Relaxed structures from a DFT study of the CsCl-type RhAl(110) / 7 atomic planes of N-terminated rock-salt TiN(111) / CsCl-type RhAl(110) junction

They can include metastable forms and reference structures, such as a clean host or a free molecule. Learned potentials proposed many of the starting structures, and made any amorphous part.

One of the parted halves (30 Al, 40 N, 30 Rh and 30 Ti atoms), relaxed in r2SCAN with the first 24 atoms held:
130
Lattice="5.1671 0 0 0 14.7156 0 0 0 41" pbc="T T F"
Rh 1.722 1.226 6.5
Al 4.306 1.226 6.5
Rh 0 3.679 6.5
Al 2.584 3.679 6.5
Al 0.861 6.132 6.5
Rh 3.445 6.132 6.5
Rh 1.722 8.584 6.5
Al 4.306 8.584 6.5
Rh 0 11.037 6.5
Al 2.584 11.037 6.5
Al 0.861 13.489 6.5
Rh 3.445 13.489 6.5
Rh 0 0 8.598
Al 2.584 0 8.598
Al 0.861 2.453 8.598
Rh 3.445 2.453 8.598
Rh 1.722 4.905 8.598
Al 4.306 4.905 8.598
Rh 0 7.358 8.598
Al 2.584 7.358 8.598
Al 0.861 9.81 8.598
Rh 3.445 9.81 8.598
Rh 1.722 12.263 8.598
Al 4.306 12.263 8.598
Rh 1.71 1.219 10.671
Al 4.305 1.22 10.692
Rh 0.008 3.687 10.667
Al 2.584 3.687 10.7
Al 0.869 6.138 10.706
Rh 3.455 6.139 10.696
Rh 1.72 8.576 10.684
Al 4.313 8.583 10.717
Rh 0.007 11.039 10.69
Al 2.575 11.035 10.703
Al 0.85 13.488 10.708
Rh 3.434 13.486 10.666
Al 0.858 2.448 12.749
Rh 3.45 2.449 12.722
Rh 3.436 9.811 12.744
Al 2.577 14.705 12.741
Rh 1.705 4.918 12.794
Al 4.31 4.889 12.769
Rh 0.054 7.362 12.831
Al 2.623 7.353 12.824
Al 0.882 9.808 12.818
Rh 1.717 12.276 12.812
Al 4.273 12.295 12.754
Rh 5.137 14.708 12.801
Rh 1.802 1.207 14.7
Rh 5.163 3.59 14.737
Rh 4.992 11.1 14.722
Rh 3.511 5.999 14.779
Rh 1.843 8.603 14.838
Rh 3.389 13.542 14.782
Al 2.553 3.644 14.887
Al 4.376 8.601 14.896
Al 4.359 1.193 15.115
Al 0.902 6.097 15.114
Al 2.415 11.126 15.086
Al 0.822 13.517 15.08
N 2.098 12.802 16.498
N 4.722 14.313 16.477
N 4.647 2.529 16.591
N 4.711 5.594 16.582
N 1.966 6.987 16.578
N 2.11 9.965 16.642
N 2.139 1.082 16.728
N 2.122 4.007 16.696
N 4.616 8.44 16.747
N 4.664 11.398 16.74
Ti 0.375 4.008 17.628
Ti 2.982 5.519 17.617
Ti 2.895 8.46 17.643
Ti 0.441 1.098 17.684
Ti 0.337 9.942 17.653
Ti 2.977 14.315 17.66
Ti 2.971 2.55 17.755
Ti 0.348 6.969 17.801
Ti 2.971 11.404 17.8
Ti 0.369 12.841 17.769
N 3.836 1.078 18.98
N 1.233 2.556 18.982
N 3.827 4.046 18.966
N 1.227 5.5 18.981
N 3.787 6.977 18.996
N 1.224 8.454 19.007
N 3.811 9.912 19.012
N 1.225 11.388 19.013
N 3.825 12.864 19
N 1.25 14.329 18.975
Ti 2.089 1.079 20.231
Ti 4.672 2.546 20.227
Ti 2.083 4.032 20.194
Ti 4.672 5.492 20.237
Ti 2.098 6.973 20.237
Ti 4.662 8.461 20.244
Ti 2.079 9.933 20.236
Ti 2.115 12.869 20.24
Ti 4.681 14.326 20.212
Ti 4.697 11.408 20.253
N 0.371 4.033 21.346
N 2.954 5.5 21.346
N 0.38 1.096 21.359
N 2.964 2.56 21.352
N 0.366 6.971 21.356
N 2.946 8.444 21.367
N 0.365 9.914 21.383
N 2.952 11.392 21.379
N 0.381 12.868 21.378
N 2.964 14.343 21.369
Ti 3.795 1.092 22.896
Ti 1.213 2.56 22.891
Ti 3.793 4.029 22.889
Ti 1.208 5.504 22.893
Ti 3.793 6.977 22.905
Ti 1.21 8.45 22.909
Ti 3.796 9.924 22.912
Ti 1.215 11.395 22.917
Ti 3.798 12.866 22.913
Ti 1.213 14.336 22.905
N 2.087 1.096 23.677
N 4.67 2.566 23.67
N 2.084 4.034 23.665
N 4.667 5.501 23.67
N 2.08 6.971 23.676
N 4.663 8.444 23.684
N 2.083 9.917 23.689
N 4.667 11.392 23.691
N 2.088 12.868 23.69
N 4.671 14.342 23.682

One of the parted halves (30 Al and 30 Rh atoms), relaxed in r2SCAN with the first 24 atoms held:
60
Lattice="5.1671 0 0 0 14.7156 0 0 0 41" pbc="T T F"
Al 1.615 0.705 31.833
Rh 4.198 0.705 31.833
Rh 2.476 3.158 31.833
Al 5.06 3.158 31.833
Rh 0.754 5.61 31.833
Al 3.337 5.61 31.833
Al 1.615 8.063 31.833
Rh 4.198 8.063 31.833
Rh 2.476 10.516 31.833
Al 5.06 10.516 31.833
Rh 0.754 12.968 31.833
Al 3.337 12.968 31.833
Rh 0.754 1.932 33.932
Al 3.337 1.932 33.932
Al 1.615 4.384 33.932
Rh 4.198 4.384 33.932
Rh 2.476 6.837 33.932
Al 5.06 6.837 33.932
Rh 0.754 9.289 33.932
Al 3.337 9.289 33.932
Al 1.615 11.742 33.932
Rh 4.198 11.742 33.932
Rh 2.476 14.195 33.932
Al 5.06 14.195 33.932
Al 3.334 1.93 25.481
Al 1.61 4.382 25.481
Al 5.055 6.835 25.481
Al 3.333 9.287 25.481
Al 1.612 11.74 25.482
Al 5.056 14.192 25.481
Rh 0.75 1.929 25.636
Rh 4.194 4.382 25.636
Rh 2.471 6.834 25.636
Rh 0.749 9.287 25.636
Rh 4.195 11.74 25.635
Rh 2.473 14.193 25.636
Al 1.612 0.703 27.616
Al 5.056 3.156 27.617
Al 3.333 5.609 27.617
Al 1.611 8.061 27.617
Al 5.056 10.514 27.617
Al 3.334 12.966 27.616
Rh 4.196 0.703 27.684
Rh 2.472 3.156 27.685
Rh 0.749 5.608 27.685
Rh 4.194 8.062 27.684
Rh 2.473 10.514 27.684
Rh 0.751 12.967 27.684
Rh 0.752 1.93 29.747
Al 3.336 1.931 29.74
Al 1.613 4.383 29.741
Rh 4.196 4.384 29.747
Rh 2.474 6.836 29.747
Al 5.057 6.836 29.741
Rh 0.752 9.289 29.747
Al 3.335 9.288 29.741
Al 1.613 11.741 29.741
Rh 4.197 11.741 29.747
Rh 2.474 14.194 29.747
Al 5.058 14.194 29.741
